Relaxed structures from a DFT study of an O dangling bond (backed by one Si) near the interface of amorphous SiO2 on monolayer MoS2

They can include metastable forms and reference structures, such as a clean host or a free molecule. Learned potentials proposed many of the starting structures, and made any amorphous part.

A periodic cell (H7Mo16O86S32Si41, charge +3), relaxed in r2SCAN+rVV10:
182
Lattice="12.6898 0 0 0 10.9897 0 0 0 22.2049" pbc="T T T"
S 0.037 2.081 1.795
S 6.332 2.104 1.848
S 9.516 2.081 1.784
S 1.63 4.845 1.811
S 7.924 4.846 1.812
S 11.126 4.835 1.774
S 0.04 7.594 1.798
S 3.204 7.595 1.836
S 6.351 7.6 1.846
S 9.521 7.587 1.796
S 1.619 10.338 1.827
S 7.928 10.324 1.82
S 11.123 10.323 1.79
S 3.206 2.103 1.852
S 4.775 4.854 1.852
S 4.78 10.348 1.931
Mo 11.118 1.172 3.334
Mo 0.021 3.922 3.334
Mo 9.533 3.924 3.329
Mo 11.126 6.67 3.325
Mo 1.61 1.179 3.378
Mo 4.766 1.225 3.446
Mo 7.936 1.176 3.359
Mo 3.185 3.937 3.399
Mo 6.364 3.936 3.397
Mo 1.608 6.671 3.367
Mo 4.776 6.684 3.406
Mo 7.95 6.673 3.368
Mo 0.015 9.423 3.355
Mo 3.152 9.401 3.413
Mo 6.399 9.4 3.43
Mo 9.539 9.413 3.351
S 0.003 2.095 4.879
S 9.533 2.098 4.857
S 1.579 4.844 4.922
S 7.976 4.843 4.918
S 11.126 4.843 4.856
S 0.004 7.584 4.896
S 9.557 7.578 4.883
S 1.569 10.34 4.941
S 4.755 10.32 4.915
S 7.998 10.345 4.922
S 11.118 10.34 4.897
S 3.157 2.121 4.972
S 6.39 2.115 4.961
S 4.776 4.852 4.955
S 3.17 7.571 4.957
S 6.386 7.566 4.965
O 4.548 10.198 6.46
O 10.915 1.711 7.272
O 9.111 9.038 7.468
H 9.771 8.335 7.639
H 10.38 1.053 7.731
O 10.574 4.332 7.771
O 10.887 7.004 7.848
O 6.806 10.101 7.818
O 0.316 3.204 7.917
H 11.77 7.346 8.025
Si 5.262 10.464 8.02
Si 11.394 2.992 8.163
O 4.92 0.997 8.353
Si 7.996 9.294 8.616
O 2.803 2.516 8.72
Si 10.531 5.655 8.736
O 4.57 9.437 9.015
Si 1.271 2.72 9.172
O 9.017 5.816 9.239
Si 4.261 2.128 9.339
O 5.264 3.376 9.331
O 7.464 7.933 9.283
O 6.32 5.653 9.511
O 0.65 1.281 9.658
O 11.15 2.664 9.732
O 11.724 5.482 9.793
O 8.515 10.251 9.776
Si 7.663 6.453 9.896
O 10.931 0.117 10.209
O 3.738 5.275 10.212
Si 5.246 4.707 10.262
Si 11.901 1.39 10.432
O 1.058 3.796 10.368
O 1.387 6.374 10.441
Si 4.209 9.223 10.603
Si 0.317 5.194 10.743
O 3.581 7.78 10.721
Si 9.426 0.036 10.836
O 4.15 1.688 10.877
O 8.802 1.53 10.983
Si 2.894 6.378 11.037
O 3.12 10.332 11.031
O 7.783 6.346 11.498
O 5.528 9.381 11.546
O 5.566 4.52 11.838
Si 3.461 0.661 11.928
O 12.189 1.662 11.988
O 10.244 6.191 12.029
O 8.813 3.904 12.111
Si 8.32 2.373 12.29
O 12.59 5.258 12.309
O 9.456 10.308 12.283
O 6.7 2.321 12.397
Si 8.83 5.506 12.408
O 2.119 1.337 12.488
O 0.49 10.263 12.46
O 2.846 6.087 12.63
Si 0.619 0.85 12.836
O 12.171 7.849 12.755
Si 11.568 6.365 12.945
O 4.504 0.212 13.082
Si 5.768 3.471 13.054
Si 5.623 10.017 13.064
Si 0.419 8.969 13.429
O 7.094 10.569 13.367
O 8.879 1.526 13.573
O 1.919 8.361 13.604
Si 8.659 10.893 13.59
O 4.368 2.938 13.677
O 8.587 5.721 13.976
Si 2.452 6.875 13.995
O 5.29 8.914 14.182
O 6.572 4.099 14.322
O 0.323 1.078 14.393
O 11.113 6.19 14.49
O 1.248 6.172 14.845
O 3.775 6.95 14.928
O 12.524 9.499 14.857
O 9.239 10.213 14.915
Si 9.615 6.205 15.124
Si 3.767 3.03 15.19
O 2.552 4.063 15.209
Si 4.642 8.199 15.473
Si 0.036 10.957 15.538
O 9.018 7.642 15.553
O 3.225 1.596 15.689
Si 6.485 3.834 15.924
Si 1.49 5.011 15.956
Si 9.039 9.152 16.112
O 4.912 3.566 16.222
O 7.325 2.493 16.335
O 3.672 9.234 16.269
O 11.466 0.492 16.361
O 0.214 4.107 16.429
O 9.648 5.191 16.379
O 5.783 7.73 16.542
O 1.313 10.926 16.523
O 7.089 5.045 16.834
O 7.64 9.532 16.869
Si 2.378 1.069 16.962
O 10.307 9.16 17.105
O 2.094 5.672 17.319
O 9.319 1.207 17.548
Si 8.563 5.01 17.569
O 1.618 2.281 17.714
Si 6.481 8.696 17.661
Si 10.899 1.015 17.77
Si 8.061 2.183 17.761
Si 0.306 3.249 17.826
Si 3.686 9.708 17.824
O 3.382 0.307 17.975
O 11.676 2.385 18.168
O 8.657 3.587 18.328
O 5.244 9.547 18.317
H 6.398 0.905 18.591
O 12.47 8.664 18.593
O 2.538 8.894 18.631
Si 10.956 9.255 18.575
O 8.889 6.138 18.663
O 7.017 1.595 18.849
Si 1.804 5.44 18.909
O 7.237 8.045 18.929
O 11.091 10.851 18.92
O 0.627 4.306 19.018
H 3.716 4.35 19.247
Si 1.185 8.383 19.38
Si 8.625 7.464 19.537
O 1.306 6.795 19.629
O 9.914 8.46 19.554
O 3.153 4.99 19.691
H 0.974 10.028 20.849
O 1.099 9.075 20.865
O 8.369 7.101 21.111
H 7.584 6.56 21.236

A periodic cell (H7Mo16O86S32Si41, charge +4, net moment 1 μB), relaxed in r2SCAN+rVV10:
182
Lattice="12.6898 0 0 0 10.9897 0 0 0 22.2049" pbc="T T T"
S 0.662 0.18 1.626
S 3.828 0.189 1.623
S 6.996 0.188 1.626
S 10.173 0.181 1.615
S 2.247 2.939 1.622
S 5.42 2.94 1.627
S 8.587 2.93 1.628
S 11.767 2.937 1.609
S 0.668 5.688 1.624
S 3.834 5.689 1.638
S 7.002 5.676 1.635
S 10.177 5.683 1.623
S 5.413 8.432 1.629
S 8.587 8.424 1.617
S 11.767 8.427 1.621
S 2.257 8.425 1.651
Mo 0.653 2.015 3.171
Mo 3.836 2.029 3.175
Mo 6.998 2.013 3.182
Mo 10.189 2.019 3.17
Mo 2.249 4.762 3.182
Mo 5.412 4.766 3.187
Mo 8.598 4.76 3.18
Mo 11.76 4.774 3.168
Mo 0.654 7.511 3.181
Mo 3.843 7.521 3.2
Mo 7.002 7.51 3.174
Mo 10.178 7.517 3.174
Mo 8.585 10.248 3.17
Mo 2.252 10.259 3.187
Mo 5.407 10.269 3.183
Mo 11.754 10.26 3.175
S 0.652 0.192 4.727
S 3.829 0.202 4.724
S 7.001 0.185 4.731
S 10.164 0.182 4.703
S 2.243 2.932 4.728
S 5.419 2.934 4.737
S 8.597 2.927 4.73
S 11.767 2.943 4.697
S 0.656 5.679 4.731
S 3.831 5.677 4.744
S 7.011 5.68 4.731
S 10.179 5.681 4.729
S 2.241 8.432 4.744
S 5.43 8.44 4.732
S 8.588 8.425 4.72
S 11.759 8.429 4.731
O 4.77 9.792 6.947
O 11.24 1.391 7.059
H 10.895 0.6 7.49
O 11.062 3.98 7.64
O 9.699 8.99 7.608
H 10.286 8.215 7.699
O 0.724 2.734 7.893
O 11.256 6.655 7.926
O 7.235 9.756 7.871
Si 11.784 2.583 8.037
H 12.138 6.986 8.133
Si 5.701 10.06 8.295
O 5.359 0.603 8.654
Si 10.922 5.23 8.691
Si 8.452 8.998 8.657
O 3.169 2.061 8.818
O 8.056 7.506 9.105
Si 1.62 2.265 9.192
O 9.392 5.268 9.182
O 5.568 3.092 9.374
Si 4.631 1.794 9.484
O 6.69 5.35 9.471
O 5.364 9.075 9.507
O 11.452 2.193 9.581
O 0.964 0.836 9.668
O 12.048 4.998 9.811
Si 8.1 6.056 9.794
O 8.762 9.831 9.993
O 4.125 5.087 10.239
Si 5.601 4.452 10.252
O 11.222 10.692 10.299
Si 12.198 0.988 10.396
O 1.382 3.348 10.384
O 1.69 5.942 10.442
O 3.654 7.591 10.744
Si 0.647 4.749 10.755
Si 4.553 8.887 10.891
Si 9.733 10.655 10.957
O 9.151 1.188 11.079
O 4.508 1.528 11.073
Si 3.176 6.105 11.054
O 3.558 10.138 11.132
O 8.205 6.007 11.408
O 5.943 4.261 11.835
O 12.492 1.354 11.943
O 10.649 5.908 12.016
Si 3.817 0.448 12.067
O 5.625 8.784 12.105
O 9.223 3.597 12.163
Si 8.686 2.084 12.345
O 0.247 4.869 12.332
Si 9.232 5.218 12.369
O 9.78 10.014 12.449
O 7.059 2.077 12.466
O 0.835 9.974 12.47
O 2.427 1.073 12.588
O 3.173 5.829 12.656
Si 0.908 0.569 12.834
O 12.632 7.502 12.752
Si 11.973 6.042 12.94
Si 6.105 3.244 13.072
O 4.823 10.984 13.257
Si 0.796 8.68 13.441
Si 5.866 9.739 13.401
O 7.376 10.285 13.457
O 9.157 1.247 13.677
O 4.71 2.723 13.715
O 2.317 8.135 13.667
Si 8.934 10.604 13.714
O 8.951 5.488 13.932
Si 2.836 6.635 14.022
O 6.913 3.884 14.338
O 0.53 0.795 14.381
O 11.482 5.915 14.482
O 5.619 8.915 14.752
O 1.633 5.941 14.892
O 4.189 6.695 14.921
O 0.155 9.197 14.855
Si 9.979 5.944 15.096
O 9.458 9.969 15.085
Si 4.117 2.79 15.23
O 2.886 3.799 15.278
Si 0.347 10.659 15.53
O 9.366 7.368 15.556
O 3.621 1.343 15.741
Si 4.901 7.88 15.755
Si 6.828 3.625 15.939
Si 1.837 4.781 16.006
Si 9.303 8.836 16.22
O 5.26 3.353 16.252
O 9.992 4.918 16.346
O 11.808 0.141 16.433
O 7.655 2.276 16.362
O 1.677 10.661 16.445
O 0.554 3.876 16.466
O 3.782 8.692 16.608
O 7.438 4.835 16.833
O 6.013 7.348 16.828
Si 2.719 0.786 16.965
O 7.918 9.125 17.034
O 10.579 8.848 17.205
O 2.433 5.433 17.379
O 9.653 0.993 17.543
Si 8.917 4.804 17.55
O 1.938 1.995 17.7
Si 11.224 0.75 17.798
Si 8.415 1.985 17.783
Si 0.647 2.98 17.84
Si 6.744 8.362 17.88
O 3.679 0.017 18.011
Si 3.932 9.402 18.055
O 12.012 2.118 18.169
O 9.005 3.394 18.34
O 5.515 9.268 18.488
H 6.788 0.678 18.646
O 9.237 5.989 18.579
O 0.056 8.437 18.686
Si 11.222 9.004 18.671
O 7.375 1.405 18.881
O 0.975 4.017 19.05
Si 2.114 5.19 18.963
O 2.791 8.758 19.016
O 11.342 10.61 18.981
O 7.499 7.764 19.182
H 4.082 4.207 19.325
Si 8.95 7.18 19.628
Si 1.399 8.12 19.561
O 1.554 6.522 19.684
O 10.192 8.236 19.681
O 3.458 4.783 19.775
O 1.132 8.697 21.075
H 0.983 9.647 21.104
O 8.82 6.621 21.157
H 8.124 5.965 21.256

A periodic cell (H7Mo16O86S32Si41, net moment 1 μB), relaxed in r2SCAN+rVV10:
182
Lattice="12.6898 0 0 0 10.9897 0 0 0 22.2049" pbc="T T T"
S 0.591 0.987 1.62
S 3.752 0.993 1.641
S 6.899 0.996 1.618
S 10.101 0.988 1.595
S 2.173 3.748 1.639
S 5.334 3.747 1.643
S 8.506 3.744 1.617
S 11.695 3.743 1.616
S 0.592 6.484 1.644
S 6.916 6.479 1.648
S 10.115 6.477 1.637
S 8.507 9.213 1.604
S 11.693 9.223 1.62
S 3.755 6.493 1.665
S 2.183 9.226 1.663
S 5.329 9.231 1.658
Mo 8.5 0.069 3.14
Mo 2.167 0.079 3.195
Mo 5.332 0.081 3.207
Mo 11.686 0.071 3.167
Mo 0.584 2.818 3.179
Mo 3.752 2.825 3.197
Mo 6.928 2.823 3.184
Mo 10.098 2.822 3.159
Mo 2.171 5.569 3.211
Mo 5.34 5.567 3.213
Mo 8.521 5.566 3.186
Mo 11.69 5.565 3.191
Mo 0.577 8.317 3.197
Mo 3.757 8.319 3.237
Mo 6.936 8.316 3.192
Mo 10.102 8.316 3.176
S 0.572 0.988 4.734
S 6.944 0.99 4.737
S 10.07 0.979 4.681
S 8.525 3.73 4.734
S 11.682 3.722 4.726
S 10.102 6.486 4.74
S 11.674 9.242 4.741
S 8.524 9.254 4.714
S 3.745 1.003 4.759
S 2.159 3.728 4.754
S 5.346 3.728 4.758
S 0.573 6.485 4.761
S 3.755 6.474 4.78
S 6.943 6.48 4.756
S 2.148 9.241 4.764
S 5.341 9.253 4.759
O 4.622 9.641 6.65
H 10.46 0.979 7.205
O 11.383 1.243 7.255
O 9.29 8.24 7.428
H 12.162 6.638 7.62
H 10.053 7.667 7.624
O 7.035 9.399 7.841
O 10.995 3.841 7.879
O 0.736 2.661 8.027
O 11.275 6.511 7.971
Si 5.467 9.769 8.02
Si 11.806 2.48 8.197
O 5.302 0.287 8.627
Si 8.265 8.662 8.59
Si 10.962 5.158 8.83
O 3.203 1.916 8.864
O 4.903 8.735 9.143
Si 1.669 2.144 9.268
O 5.651 2.761 9.434
O 9.466 5.339 9.392
Si 4.659 1.492 9.466
O 7.801 7.393 9.493
O 6.782 5.016 9.606
O 8.913 9.713 9.625
O 1.023 0.714 9.756
O 11.525 2.107 9.77
O 12.145 4.952 9.906
Si 8.068 5.901 10.011
Si 5.663 4.107 10.326
O 4.183 4.754 10.294
O 11.29 10.534 10.299
Si 12.248 0.828 10.47
O 1.464 3.226 10.476
O 1.822 5.81 10.566
Si 4.604 8.654 10.712
Si 0.737 4.633 10.83
Si 9.738 10.431 10.772
O 9.109 0.935 10.976
O 4.52 1.175 11.049
O 4.004 7.224 11.057
O 3.513 9.778 11.136
Si 3.322 5.795 11.172
O 8.158 5.75 11.626
O 5.939 8.889 11.632
O 5.952 3.919 11.917
Si 3.831 0.101 12.036
O 12.537 1.08 12.045
O 10.625 5.56 12.135
O 9.18 3.286 12.16
O 9.665 9.662 12.206
Si 8.686 1.754 12.31
O 0.312 4.691 12.406
O 7.073 1.707 12.496
Si 9.206 4.88 12.492
O 0.848 9.669 12.535
O 2.469 0.751 12.589
O 3.22 5.415 12.755
Si 0.963 0.266 12.885
O 12.499 7.268 12.86
Si 11.948 5.761 13.037
Si 6.136 2.868 13.123
Si 5.978 9.462 13.159
O 4.845 10.629 13.222
Si 0.782 8.375 13.501
O 9.298 0.89 13.561
O 7.431 10.006 13.553
Si 9.021 10.266 13.578
O 2.268 7.731 13.663
O 4.735 2.346 13.758
O 8.988 5.043 14.074
Si 2.807 6.254 14.079
O 5.626 8.298 14.215
O 0.665 0.494 14.446
O 6.926 3.512 14.394
O 11.5 5.572 14.587
O 1.6 5.579 14.95
O 0.224 8.913 14.939
O 9.682 9.558 14.858
O 4.116 6.358 15.03
Si 9.998 5.577 15.211
Si 4.132 2.445 15.265
O 2.913 3.474 15.274
Si 4.993 7.618 15.524
O 9.385 7.022 15.597
Si 0.394 10.384 15.599
O 3.577 1.017 15.77
Si 6.847 3.239 15.991
Si 1.853 4.406 16.043
Si 9.434 8.553 16.096
O 5.275 2.975 16.299
O 4.043 8.678 16.313
O 7.694 1.9 16.387
O 11.814 10.918 16.398
O 0.572 3.505 16.504
O 10.025 4.599 16.495
O 6.15 7.16 16.579
O 1.66 10.365 16.599
O 8.02 8.972 16.811
O 7.456 4.45 16.898
Si 2.732 0.497 17.045
O 10.688 8.581 17.1
O 2.471 5.043 17.406
O 9.674 0.61 17.602
Si 8.913 4.407 17.664
Si 6.882 8.152 17.651
Si 11.253 0.419 17.824
Si 8.408 1.573 17.82
O 1.982 1.707 17.807
Si 0.657 2.661 17.911
Si 4.077 9.14 17.872
O 3.745 10.719 18.044
O 12.027 1.791 18.227
O 5.656 9.018 18.315
O 8.999 2.973 18.4
O 0.181 8.067 18.523
H 6.754 0.266 18.647
Si 11.356 8.652 18.57
O 2.965 8.285 18.682
O 9.209 5.518 18.774
O 7.357 0.975 18.888
O 7.658 7.514 18.899
O 11.461 10.24 18.939
Si 2.153 4.85 19
O 0.961 3.728 19.093
Si 1.554 7.83 19.38
O 10.337 7.822 19.527
H 3.893 3.571 19.587
O 1.676 6.24 19.647
Si 8.998 6.898 19.581
O 3.474 4.402 19.819
O 1.3 8.659 20.742
O 8.725 6.668 21.151
H 7.863 6.345 21.427
H 1.965 8.709 21.434

A periodic cell (H7Mo16O86S32Si41, charge +1), relaxed in r2SCAN+rVV10:
182
Lattice="12.6898 0 0 0 10.9897 0 0 0 22.2049" pbc="T T T"
S 11.147 4.89 1.745
S 0.056 2.129 1.769
S 3.227 2.141 1.836
S 6.352 2.144 1.827
S 9.54 2.132 1.758
S 1.648 4.891 1.793
S 4.795 4.893 1.833
S 7.946 4.892 1.785
S 0.056 7.639 1.782
S 3.22 7.636 1.829
S 6.37 7.642 1.828
S 9.548 7.639 1.775
S 1.64 10.378 1.816
S 7.95 10.371 1.8
S 11.147 10.372 1.768
S 4.797 10.387 1.907
Mo 7.963 1.225 3.34
Mo 11.139 1.222 3.315
Mo 0.04 3.971 3.314
Mo 9.558 3.976 3.306
Mo 7.975 6.717 3.35
Mo 11.144 6.719 3.313
Mo 0.033 9.47 3.346
Mo 9.563 9.469 3.335
Mo 1.625 1.225 3.364
Mo 4.792 1.261 3.437
Mo 3.205 3.975 3.385
Mo 6.389 3.975 3.379
Mo 1.625 6.712 3.362
Mo 4.799 6.719 3.396
Mo 3.178 9.443 3.414
Mo 6.419 9.443 3.418
S 0.017 2.147 4.872
S 9.554 2.155 4.855
S 1.591 4.881 4.913
S 4.8 4.884 4.947
S 8.005 4.886 4.903
S 11.144 4.89 4.853
S 0.016 7.629 4.897
S 9.574 7.631 4.877
S 1.582 10.389 4.936
S 4.787 10.356 4.896
S 8.023 10.4 4.913
S 11.137 10.395 4.889
S 3.172 2.162 4.961
S 6.422 2.158 4.95
S 3.189 7.603 4.953
S 6.414 7.601 4.954
O 4.604 10.22 6.47
O 11.001 1.591 7.309
H 11.699 7.08 7.52
H 10.252 1.053 7.58
O 9.222 9.175 7.587
H 9.821 8.408 7.663
O 10.543 4.235 7.785
O 10.79 6.924 7.796
O 0.307 3.16 7.949
O 6.848 10.14 7.889
Si 5.284 10.458 8.001
Si 11.388 2.911 8.161
O 4.929 0.975 8.414
Si 10.508 5.585 8.698
Si 8.031 9.316 8.66
O 2.796 2.488 8.76
O 4.6 9.419 9.011
Si 1.261 2.687 9.193
O 7.501 7.904 9.225
O 5.25 3.377 9.335
O 9.011 5.75 9.258
Si 4.262 2.115 9.355
O 6.302 5.658 9.497
O 0.653 1.249 9.706
O 11.137 2.618 9.746
O 11.706 5.441 9.767
Si 7.664 6.436 9.858
O 8.463 10.185 9.933
Si 5.228 4.716 10.244
O 3.724 5.296 10.199
O 10.927 0.068 10.27
Si 11.889 1.356 10.446
O 1.054 3.776 10.385
O 1.36 6.362 10.435
Si 4.208 9.226 10.581
Si 0.293 5.172 10.718
O 3.53 7.804 10.721
Si 9.43 0.008 10.903
O 4.159 1.719 10.915
O 8.819 1.512 11.029
Si 2.867 6.388 11.019
O 3.135 10.357 11.008
O 7.763 6.348 11.471
O 5.506 9.349 11.565
O 5.541 4.532 11.826
Si 3.464 0.668 11.93
O 12.176 1.653 12.006
O 10.226 6.206 12.007
O 8.806 3.909 12.119
Si 8.312 2.378 12.305
O 12.564 5.25 12.29
O 6.69 2.332 12.379
Si 8.811 5.518 12.38
O 9.489 10.329 12.378
O 2.117 1.328 12.504
O 0.491 10.258 12.462
O 2.833 6.094 12.617
O 12.169 7.845 12.743
Si 0.614 0.846 12.84
Si 11.552 6.364 12.919
Si 5.75 3.477 13.031
O 4.491 0.194 13.092
Si 5.612 10.003 13.07
Si 0.409 8.964 13.425
O 7.081 10.569 13.363
O 8.835 1.552 13.619
O 1.91 8.362 13.611
Si 8.636 10.917 13.64
O 4.357 2.925 13.657
O 8.558 5.753 13.945
Si 2.443 6.873 13.985
O 5.298 8.915 14.213
O 6.546 4.111 14.302
O 0.315 1.065 14.399
O 11.091 6.195 14.464
O 1.235 6.167 14.829
O 3.765 6.948 14.92
O 12.504 9.488 14.852
O 9.177 10.251 14.987
Si 9.59 6.218 15.094
Si 3.746 3.021 15.165
O 2.519 4.042 15.158
O 9.005 7.657 15.533
Si 4.627 8.192 15.487
Si 0.022 10.943 15.54
O 3.212 1.585 15.668
Si 6.454 3.842 15.902
Si 1.474 4.992 15.927
Si 9.015 9.146 16.147
O 4.879 3.576 16.197
O 7.297 2.507 16.314
O 9.615 5.185 16.333
O 3.65 9.222 16.28
O 11.454 0.476 16.363
O 0.189 4.1 16.399
O 1.307 10.905 16.513
O 5.752 7.714 16.57
O 7.058 5.058 16.805
Si 2.364 1.062 16.943
O 7.622 9.491 16.928
O 10.295 9.142 17.119
O 2.097 5.637 17.285
O 9.295 1.231 17.503
Si 8.535 5.025 17.533
Si 8.036 2.2 17.739
O 1.595 2.275 17.677
Si 6.447 8.666 17.705
Si 10.866 1.017 17.76
Si 0.284 3.245 17.8
Si 3.661 9.709 17.833
O 3.375 0.312 17.958
O 11.651 2.388 18.137
O 8.631 3.608 18.299
O 5.214 9.539 18.334
H 6.401 0.902 18.601
O 8.875 6.176 18.591
O 12.418 8.671 18.64
O 2.516 8.907 18.647
Si 10.91 9.267 18.608
O 7.001 1.617 18.833
Si 1.792 5.432 18.88
O 11.025 10.867 18.917
O 0.614 4.3 18.985
O 7.171 8.006 18.983
H 3.632 4.252 19.337
Si 1.15 8.398 19.388
O 1.287 6.798 19.556
Si 8.589 7.44 19.553
O 9.844 8.479 19.559
O 3.135 5.001 19.675
O 1.012 9.136 20.827
O 8.404 7.011 21.102
H 7.674 6.419 21.298
H 1.814 9.315 21.323

A periodic cell (H7Mo16O86S32Si41, charge -1), relaxed in r2SCAN+rVV10:
182
Lattice="12.6898 0 0 0 10.9897 0 0 0 22.2049" pbc="T T T"
S 10.348 0.148 1.556
S 0.832 0.152 1.571
S 3.995 0.15 1.562
S 7.162 0.152 1.559
S 2.412 2.91 1.563
S 5.588 2.9 1.56
S 8.761 2.895 1.558
S 11.936 2.902 1.56
S 7.168 5.639 1.563
S 10.354 5.646 1.564
S 0.836 5.656 1.572
S 3.999 5.653 1.576
S 2.427 8.399 1.604
S 5.579 8.398 1.561
S 8.762 8.4 1.555
S 11.933 8.393 1.573
Mo 0.832 1.986 3.12
Mo 4.001 1.983 3.109
Mo 7.173 1.982 3.116
Mo 10.346 1.981 3.113
Mo 2.417 4.735 3.131
Mo 5.585 4.728 3.121
Mo 8.764 4.726 3.113
Mo 11.935 4.736 3.118
Mo 0.828 7.481 3.136
Mo 4.017 7.481 3.14
Mo 7.171 7.482 3.103
Mo 10.342 7.479 3.118
Mo 2.421 10.241 3.138
Mo 5.579 10.226 3.125
Mo 8.751 10.223 3.108
Mo 11.931 10.226 3.124
S 7.167 0.15 4.677
S 10.324 0.141 4.653
S 0.825 0.161 4.688
S 4.009 0.168 4.687
S 2.42 2.894 4.679
S 5.587 2.894 4.675
S 8.762 2.895 4.674
S 11.934 2.906 4.658
S 0.825 5.648 4.69
S 4.009 5.644 4.691
S 10.34 5.645 4.67
S 7.176 5.651 4.669
S 2.425 8.404 4.697
S 5.605 8.402 4.688
S 8.747 8.393 4.668
S 11.924 8.396 4.687
O 4.648 9.763 6.908
O 11.238 1.325 7.141
H 11.846 6.695 7.293
H 10.702 0.598 7.476
O 10.979 3.945 7.69
O 11.062 6.633 7.849
H 10.229 8.384 7.759
O 9.672 9.178 7.775
O 0.657 2.74 7.946
O 7.155 9.843 7.966
Si 11.719 2.555 8.06
Si 5.516 10.041 8.155
Si 10.84 5.237 8.668
Si 8.347 9.087 8.711
O 5.34 0.574 8.812
O 3.116 2.079 8.882
O 8.02 7.544 9.1
Si 1.568 2.28 9.221
O 9.342 5.288 9.262
O 5.495 3.12 9.416
O 5.248 9.04 9.45
Si 4.597 1.78 9.515
O 6.633 5.375 9.491
O 11.395 2.222 9.636
O 0.91 0.861 9.743
O 11.99 5.062 9.793
Si 8.036 6.108 9.79
O 8.662 9.804 10.139
Si 5.535 4.483 10.267
O 4.073 5.157 10.259
Si 12.129 1.011 10.432
O 1.321 3.389 10.406
O 11.16 10.707 10.36
O 1.634 5.989 10.473
Si 0.579 4.792 10.733
Si 4.516 8.939 10.845
O 3.581 7.648 10.896
Si 9.667 10.666 11.013
O 9.109 1.21 11.121
O 4.428 1.609 11.133
Si 3.116 6.147 11.088
O 3.517 10.185 11.146
O 8.112 6.071 11.417
O 5.858 4.316 11.863
O 12.425 1.37 11.989
O 10.559 5.948 12.007
Si 3.77 0.487 12.082
O 5.622 8.869 12.055
O 9.136 3.64 12.167
O 0.163 4.904 12.319
O 6.989 2.099 12.435
Si 8.611 2.118 12.365
Si 9.136 5.262 12.356
O 0.779 9.989 12.502
O 9.754 10.069 12.528
O 2.37 1.081 12.633
O 3.081 5.819 12.693
O 12.551 7.532 12.763
Si 0.854 0.588 12.858
Si 11.884 6.068 12.918
Si 6.045 3.255 13.057
O 4.76 0.012 13.286
Si 5.833 9.781 13.374
Si 0.719 8.696 13.465
O 7.33 10.352 13.497
O 9.107 1.32 13.711
O 4.652 2.73 13.717
O 2.228 8.135 13.717
Si 8.885 10.687 13.761
O 8.859 5.547 13.915
Si 2.761 6.635 14.05
O 6.849 3.88 14.337
O 0.474 0.807 14.408
O 11.398 5.943 14.465
O 5.596 8.898 14.702
O 1.571 5.945 14.94
O 4.124 6.714 14.937
O 0.071 9.216 14.877
Si 9.889 5.991 15.07
O 9.384 10.048 15.144
Si 4.056 2.788 15.226
O 2.814 3.789 15.256
O 9.31 7.428 15.532
Si 0.276 10.678 15.557
O 3.545 1.341 15.73
Si 4.864 7.911 15.733
Si 6.759 3.618 15.932
Si 1.789 4.758 16.023
Si 9.259 8.874 16.239
O 5.193 3.344 16.252
O 9.903 4.948 16.305
O 7.614 2.297 16.37
O 11.745 0.186 16.45
O 0.491 3.879 16.486
O 1.61 10.656 16.467
O 3.761 8.754 16.571
O 7.353 4.848 16.817
O 5.963 7.377 16.821
Si 2.658 0.789 16.962
O 7.872 9.134 17.067
O 10.541 8.877 17.207
O 2.418 5.377 17.391
Si 8.837 4.841 17.519
O 9.591 1.027 17.578
O 1.877 1.995 17.7
Si 11.155 0.764 17.83
Si 8.354 2.026 17.8
Si 0.591 2.983 17.861
Si 6.69 8.372 17.898
O 3.629 0.035 18.009
Si 3.881 9.422 18.045
O 11.952 2.133 18.191
O 8.956 3.445 18.325
O 9.164 6.06 18.499
O 5.46 9.285 18.486
H 6.758 0.724 18.733
O 12.684 8.432 18.677
Si 11.171 9.019 18.688
O 7.317 1.485 18.914
Si 2.082 5.177 18.983
O 2.748 8.739 18.968
O 11.285 10.622 18.992
O 0.94 4.007 19.067
O 7.417 7.765 19.205
H 3.854 3.964 19.633
O 1.522 6.535 19.621
Si 8.881 7.178 19.635
Si 1.343 8.139 19.551
O 10.117 8.244 19.656
O 3.414 4.796 19.815
O 1.024 8.796 20.983
O 8.822 6.569 21.116
H 8.018 6.177 21.47
H 1.648 8.696 21.716
